Relaxed structures from a DFT study of Mg on Si's site in SiC (P63mc); 4H polytype, quasi-cubic (k) Si site

They can include metastable forms, forms that only their symmetry keeps from distorting, and reference structures, such as a clean host or a free molecule. Many lattices were held, and may come from another functional.

A supercell with the defect (36 C, 1 Mg and 35 Si atoms, charge -2), relaxed in r2SCAN:
72
Lattice="9.228 0 0 4.614 7.9917 0 0 0 10.0714" pbc="T T T"
C 4.614 2.663 1.887
C 7.694 2.66 1.885
C 10.763 2.66 1.885
C 6.151 5.332 1.885
C 9.228 5.327 1.876
C 12.305 5.332 1.885
C 7.685 7.989 1.885
C 10.771 7.989 1.885
C 0 -0.001 2.069
Si 3.074 1.775 2.509
Si 6.16 1.775 2.509
Si 9.231 1.755 2.533
Si 4.617 4.447 2.509
Si 7.689 4.439 2.501
Si 10.773 4.439 2.501
Si 6.136 7.117 2.533
Si 9.231 7.11 2.501
Si 12.326 7.117 2.533
C 3.082 1.781 4.411
C 6.159 1.781 4.411
C 9.234 1.801 4.435
C 4.621 4.446 4.411
C 7.698 4.447 4.397
C 10.771 4.446 4.397
C 6.175 7.1 4.435
C 9.235 7.108 4.397
C 12.294 7.1 4.435
Si 0.003 0.003 5.041
Si 4.617 2.667 5.041
Si 7.697 2.674 5.039
Si 10.765 2.674 5.039
Si 6.163 5.331 5.039
Si 9.231 5.331 5.026
Si 12.299 5.331 5.039
Si 7.698 7.988 5.039
Si 10.765 7.988 5.039
C 0.001 0 6.929
C 4.615 2.664 6.931
C 7.688 2.674 6.91
C 10.769 2.674 6.91
C 6.16 5.32 6.91
C 9.229 5.328 6.915
C 12.298 5.32 6.91
C 7.701 7.989 6.91
C 10.757 7.989 6.91
Si 1.552 0.894 7.57
Si 4.613 0.88 7.572
Si 7.673 0.894 7.57
Si 9.226 3.545 7.551
Si 3.069 3.552 7.572
Si 6.155 3.552 7.572
Si 4.612 6.195 7.57
Si 7.685 6.216 7.551
Si 10.768 6.215 7.551
C 1.679 0.967 9.375
C 7.538 0.967 9.375
C 9.222 3.545 9.442
C 4.608 6.041 9.375
C 7.683 6.211 9.442
C 10.762 6.211 9.442
C 4.608 0.87 9.46
C 3.059 3.552 9.46
C 6.157 3.553 9.46
Si 3.06 0.02 10.05
Si 6.162 0.02 10.049
Si 1.547 2.639 10.049
Si 7.675 2.639 10.05
Si 3.099 5.326 10.05
Si 6.123 5.326 10.049
Si 4.611 2.662 10.06
Si 9.225 5.326 10.055
Mg 13.839 7.989 10.053

A supercell with the defect (128 C, 1 Mg and 127 Si atoms, charge -2), relaxed in r2SCAN:
256
Lattice="12.304 0 0 6.152 10.6556 0 0 0 20.1428" pbc="T T T"
Si 6.151 0 -0.001
Si 3.076 5.326 -0.001
Si 9.226 5.326 -0.002
C 1.536 2.663 1.888
C 4.613 2.663 1.888
C 7.691 2.663 1.888
C 10.767 2.663 1.888
C 6.152 5.329 1.888
C 9.231 5.329 1.891
C 12.304 5.326 1.888
C 15.377 5.329 1.892
C 7.69 7.993 1.888
C 10.765 7.992 1.888
C 13.842 7.991 1.888
C 16.917 7.993 1.888
C 9.227 10.654 1.888
C 12.304 10.652 1.892
C 15.381 10.654 1.888
C 0 0 2.073
Si 3.069 1.772 2.51
Si 6.153 1.776 2.51
Si 9.237 1.772 2.51
Si 12.305 1.755 2.529
Si 4.614 4.441 2.51
Si 7.692 4.441 2.51
Si 10.767 4.432 2.511
Si 13.843 4.432 2.511
Si 6.153 7.114 2.51
Si 9.221 7.109 2.511
Si 12.304 7.104 2.51
Si 15.387 7.109 2.511
Si 7.673 9.779 2.528
Si 10.759 9.772 2.511
Si 13.85 9.772 2.511
Si 16.937 9.779 2.528
C 3.076 1.777 4.416
C 6.154 1.778 4.412
C 9.232 1.776 4.416
C 12.306 1.8 4.44
C 4.616 4.442 4.412
C 7.692 4.441 4.412
C 10.767 4.443 4.414
C 13.845 4.443 4.414
C 6.154 7.108 4.416
C 9.231 7.104 4.414
C 12.306 7.105 4.411
C 15.381 7.104 4.414
C 7.712 9.758 4.44
C 10.77 9.769 4.414
C 13.842 9.769 4.414
C 16.901 9.758 4.439
Si 0.001 0.001 5.013
Si 6.153 0 5.029
Si 4.613 2.664 5.029
Si 7.694 2.663 5.029
Si 10.77 2.667 5.038
Si 13.841 2.668 5.038
Si 3.076 5.329 5.029
Si 6.153 5.332 5.029
Si 9.23 5.329 5.029
Si 12.305 5.328 5.029
Si 7.695 7.994 5.038
Si 10.766 7.993 5.029
Si 13.843 7.993 5.029
Si 16.915 7.993 5.038
Si 9.231 10.653 5.038
Si 15.38 10.653 5.038
C 0 0 6.921
C 3.08 0.002 6.931
C 6.152 0.001 6.924
C 9.224 0.002 6.931
C 1.542 2.666 6.931
C 4.615 2.665 6.924
C 7.69 2.665 6.924
C 10.763 2.666 6.931
C 3.077 5.327 6.924
C 6.152 5.327 6.924
C 9.227 5.327 6.924
C 12.304 5.328 6.923
C 4.614 7.987 6.931
C 7.69 7.988 6.931
C 10.766 7.992 6.923
C 13.842 7.992 6.923
Si 10.765 6.215 7.55
Si 13.842 6.215 7.55
Si 12.303 8.88 7.55
Si 1.536 0.886 7.551
Si 4.614 0.889 7.554
Si 7.689 0.888 7.554
Si 10.767 0.886 7.551
Si 3.077 3.551 7.554
Si 6.152 3.551 7.551
Si 9.226 3.551 7.554
Si 12.303 3.55 7.553
Si 4.614 6.214 7.554
Si 7.689 6.214 7.554
Si 6.151 8.881 7.551
Si 9.227 8.879 7.553
Si 15.38 8.879 7.553
C 1.536 0.886 9.448
C 4.613 0.887 9.449
C 7.687 0.887 9.449
C 10.764 0.886 9.448
C 3.076 3.55 9.449
C 6.15 3.55 9.447
C 9.225 3.55 9.449
C 12.302 3.55 9.448
C 4.613 6.213 9.449
C 7.688 6.213 9.449
C 10.764 6.214 9.445
C 13.841 6.214 9.445
C 6.15 8.878 9.448
C 9.226 8.878 9.448
C 12.302 8.879 9.445
C 15.378 8.878 9.448
Si -0.001 -0.001 10.071
Si 3.075 0 10.071
Si 6.151 0 10.071
Si 9.227 0 10.071
Si 1.537 2.662 10.071
Si 4.614 2.664 10.073
Si 7.688 2.664 10.073
Si 10.765 2.662 10.071
Si 3.076 5.326 10.071
Si 6.151 5.326 10.073
Si 9.226 5.326 10.071
Si 12.303 5.327 10.069
Si 4.614 7.991 10.071
Si 7.688 7.991 10.071
Si 10.765 7.991 10.069
Si 13.841 7.991 10.069
C 0 0 11.955
C 3.076 0 11.956
C 6.152 0 11.956
C 9.228 0 11.956
C 1.538 2.664 11.956
C 4.615 2.664 11.958
C 7.689 2.664 11.958
C 10.766 2.664 11.956
C 3.076 5.327 11.956
C 6.152 5.327 11.958
C 9.227 5.327 11.956
C 12.304 5.328 11.954
C 4.614 7.992 11.956
C 7.69 7.992 11.956
C 10.767 7.991 11.954
C 13.841 7.991 11.954
Si 3.077 1.777 12.592
Si 6.153 1.776 12.594
Si 9.229 1.777 12.593
Si 12.305 1.775 12.594
Si 4.615 4.441 12.594
Si 7.691 4.44 12.594
Si 10.767 4.441 12.59
Si 13.842 4.441 12.59
Si 6.153 7.104 12.593
Si 9.23 7.104 12.59
Si 12.305 7.104 12.59
Si 15.38 7.104 12.59
Si 7.689 9.769 12.594
Si 10.768 9.767 12.59
Si 13.842 9.767 12.59
Si 16.92 9.769 12.594
C 3.079 1.778 14.479
C 6.154 1.778 14.484
C 9.23 1.778 14.479
C 12.306 1.777 14.479
C 4.616 4.442 14.484
C 7.692 4.442 14.484
C 10.768 4.444 14.475
C 13.844 4.444 14.475
C 6.154 7.105 14.479
C 9.233 7.104 14.475
C 12.306 7.105 14.478
C 15.379 7.104 14.475
C 7.691 9.77 14.479
C 10.77 9.767 14.475
C 13.842 9.767 14.475
C 16.921 9.77 14.479
Si 0.001 0.001 15.131
Si 4.613 2.664 15.115
Si 7.693 2.664 15.116
Si 10.769 2.668 15.109
Si 13.841 2.668 15.108
Si 6.153 5.331 15.116
Si 9.231 5.33 15.111
Si 12.305 5.329 15.109
Si 15.379 5.33 15.111
Si 7.695 7.993 15.109
Si 10.767 7.992 15.109
Si 13.843 7.992 15.109
Si 16.915 7.993 15.109
Si 9.231 10.653 15.108
Si 12.305 10.654 15.111
Si 15.38 10.653 15.109
C 0.001 0 17.007
C 4.613 2.663 16.997
C 7.692 2.663 16.997
C 10.767 2.673 16.976
C 13.842 2.674 16.975
C 3.075 5.329 16.991
C 6.152 5.33 16.997
C 9.229 5.328 16.991
C 12.304 5.329 16.991
C 7.699 7.988 16.976
C 10.767 7.991 16.991
C 13.841 7.991 16.991
C 16.909 7.988 16.976
C 15.373 10.65 16.976
C 9.236 10.65 16.975
C 12.304 10.654 16.991
Si 1.556 0.898 17.643
Si 4.611 0.882 17.634
Si 7.692 0.882 17.634
Si 10.747 0.898 17.644
Si 12.304 3.545 17.625
Si 3.07 3.552 17.634
Si 6.152 3.552 17.632
Si 9.234 3.552 17.634
Si 4.61 6.221 17.634
Si 7.693 6.221 17.634
Si 10.765 6.215 17.628
Si 13.841 6.215 17.628
Si 6.151 8.858 17.644
Si 9.223 8.882 17.625
Si 12.303 8.879 17.627
Si 15.383 8.881 17.625
C 1.697 0.979 19.448
C 10.602 0.98 19.448
C 6.15 8.69 19.448
C 4.638 0.88 19.523
C 7.663 0.88 19.523
C 12.303 3.549 19.515
C 3.082 3.576 19.523
C 6.151 3.551 19.521
C 9.219 3.575 19.523
C 4.594 6.196 19.523
C 7.706 6.196 19.523
C 10.766 6.215 19.519
C 13.838 6.215 19.519
C 9.226 8.879 19.515
C 12.302 8.876 19.519
C 15.377 8.878 19.515
Mg -0.001 -0.001 20.12
Si 3.071 0.021 20.123
Si 9.231 0.02 20.123
Si 1.554 2.648 20.123
Si 10.749 2.648 20.124
Si 4.61 2.661 20.135
Si 7.693 2.661 20.135
Si 6.151 5.332 20.135
Si 12.303 5.318 20.137
Si 4.633 7.984 20.124
Si 7.668 7.985 20.124
Si 10.758 7.995 20.137
Si 13.847 7.994 20.137

A supercell with the defect (36 C, 1 Mg and 35 Si atoms, charge -2), relaxed in HSE06 with r2SCAN's correction to the forces for the k-mesh:
72
Lattice="9.2062 0 0 4.6031 7.9728 0 0 0 10.0483" pbc="T T T"
C 4.603 2.657 1.883
C 7.676 2.654 1.881
C 10.737 2.654 1.881
C 6.137 5.319 1.881
C 9.206 5.314 1.872
C 12.276 5.319 1.881
C 7.667 7.97 1.881
C 10.745 7.97 1.881
C 0 -0.001 2.069
Si 3.067 1.771 2.504
Si 6.145 1.771 2.504
Si 9.209 1.753 2.529
Si 4.606 4.437 2.504
Si 7.671 4.429 2.495
Si 10.747 4.429 2.495
Si 6.123 7.099 2.529
Si 9.209 7.093 2.495
Si 12.295 7.099 2.529
C 3.075 1.777 4.4
C 6.144 1.777 4.4
C 9.212 1.798 4.425
C 4.61 4.436 4.4
C 7.68 4.436 4.386
C 10.745 4.436 4.386
C 6.162 7.083 4.425
C 9.213 7.091 4.386
C 12.264 7.082 4.425
Si 0.003 0.003 5.025
Si 4.606 2.661 5.029
Si 7.678 2.669 5.027
Si 10.741 2.668 5.027
Si 6.149 5.317 5.026
Si 9.209 5.318 5.015
Si 12.27 5.317 5.027
Si 7.68 7.97 5.027
Si 10.739 7.97 5.026
C 0.001 0 6.91
C 4.604 2.657 6.916
C 7.67 2.668 6.894
C 10.744 2.668 6.894
C 6.146 5.308 6.894
C 9.207 5.315 6.9
C 12.268 5.307 6.894
C 7.683 7.97 6.894
C 10.731 7.97 6.894
Si 1.547 0.892 7.55
Si 7.655 0.892 7.55
Si 9.204 3.537 7.534
Si 4.601 6.182 7.55
Si 7.666 6.201 7.534
Si 10.743 6.201 7.534
Si 4.602 0.878 7.556
Si 3.062 3.543 7.556
Si 6.14 3.544 7.556
C 4.597 0.868 9.439
C 1.675 0.965 9.352
C 7.519 0.965 9.352
C 3.052 3.544 9.439
C 6.142 3.545 9.439
C 9.2 3.537 9.421
C 4.597 6.026 9.352
C 7.665 6.197 9.421
C 10.736 6.197 9.421
Si 3.053 0.019 10.027
Si 6.147 0.019 10.027
Si 1.543 2.634 10.027
Si 7.657 2.634 10.027
Si 4.6 2.655 10.037
Si 3.09 5.314 10.027
Si 6.11 5.314 10.027
Si 9.203 5.313 10.032
Mg 13.806 7.971 10.034

A supercell with the defect (36 C, 1 Mg and 35 Si atoms, charge -2), relaxed in PBEsol with r2SCAN's correction to the forces for the k-mesh:
72
Lattice="9.2371 0 0 4.6185 7.9995 0 0 0 10.0796" pbc="T T T"
C 4.619 2.666 1.889
C 7.702 2.663 1.886
C 10.773 2.663 1.886
C 6.158 5.337 1.886
C 9.237 5.332 1.877
C 12.317 5.338 1.886
C 7.693 7.997 1.886
C 10.782 7.997 1.886
C 4.619 7.999 2.075
Si 3.077 1.776 2.512
Si 6.166 1.777 2.512
Si 9.24 1.761 2.536
Si 7.697 4.444 2.503
Si 10.783 4.444 2.503
Si 4.622 4.451 2.512
Si 6.145 7.122 2.536
Si 9.24 7.117 2.503
Si 12.335 7.122 2.536
C 3.085 1.784 4.414
C 6.165 1.784 4.414
C 9.243 1.805 4.438
C 4.625 4.451 4.414
C 7.706 4.452 4.399
C 10.781 4.451 4.399
C 6.183 7.107 4.438
C 9.244 7.115 4.399
C 12.305 7.106 4.438
Si 0.004 0.004 5.038
Si 4.622 2.67 5.046
Si 7.704 2.678 5.042
Si 10.777 2.678 5.042
Si 6.17 5.336 5.042
Si 9.241 5.337 5.031
Si 12.311 5.335 5.042
Si 7.707 7.997 5.042
Si 10.775 7.997 5.042
C 0.001 0 6.929
C 4.62 2.666 6.938
C 7.696 2.677 6.916
C 10.78 2.677 6.916
C 6.167 5.325 6.916
C 9.238 5.333 6.922
C 12.31 5.325 6.916
C 7.709 7.997 6.916
C 10.767 7.997 6.916
Si 1.552 0.894 7.571
Si 4.617 0.881 7.581
Si 7.682 0.894 7.571
Si 9.235 3.548 7.558
Si 3.073 3.555 7.581
Si 6.161 3.556 7.58
Si 4.617 6.203 7.571
Si 7.692 6.222 7.558
Si 10.779 6.222 7.558
C 1.679 0.968 9.381
C 7.545 0.968 9.381
C 4.612 6.047 9.381
C 4.613 0.87 9.471
C 9.231 3.549 9.451
C 3.061 3.556 9.47
C 6.162 3.556 9.47
C 7.69 6.217 9.451
C 10.772 6.217 9.451
Si 3.063 0.017 10.059
Si 6.168 0.018 10.059
Si 1.547 2.643 10.059
Si 7.683 2.643 10.059
Si 4.615 2.664 10.069
Si 3.1 5.332 10.059
Si 6.131 5.332 10.059
Si 9.234 5.331 10.063
Mg 13.852 7.997 10.065
